Relaxed surfaces of InAsS3 (Cmc21)

Miller indices refer to the conventional cell with roughly a = 3.7 Å, b = 20.0 Å, c = 6.4 Å. A slab's termination, or an adsorbate's site, needn't be the most stable one. Unless it was free, the lattice is the bulk crystal's, which may come from another functional.

A (010) slab (4 As, 4 In and 12 S atoms), relaxed in r2SCAN+rVV10:
20
Lattice="3.6919 0 0 0 6.3135 0 0 0 30.0437" pbc="T T F"
S 0 1.006 7.17
S 1.846 4.278 7.281
As 1.846 6.306 8.381
In 0 3.16 8.741
S 1.846 2.209 10.335
S 0 5.363 10.358
In 1.846 0.006 11.95
As 0 3.156 12.307
S 0 1.124 13.407
S 1.846 4.163 13.521
S 1.846 1.007 16.523
S 0 4.281 16.637
As 0 -0.001 17.737
In 1.846 3.163 18.094
S 0 2.206 19.686
S 1.846 5.365 19.709
In 0 0.003 21.302
As 1.846 3.149 21.663
S 1.846 1.122 22.763
S 0 4.162 22.873
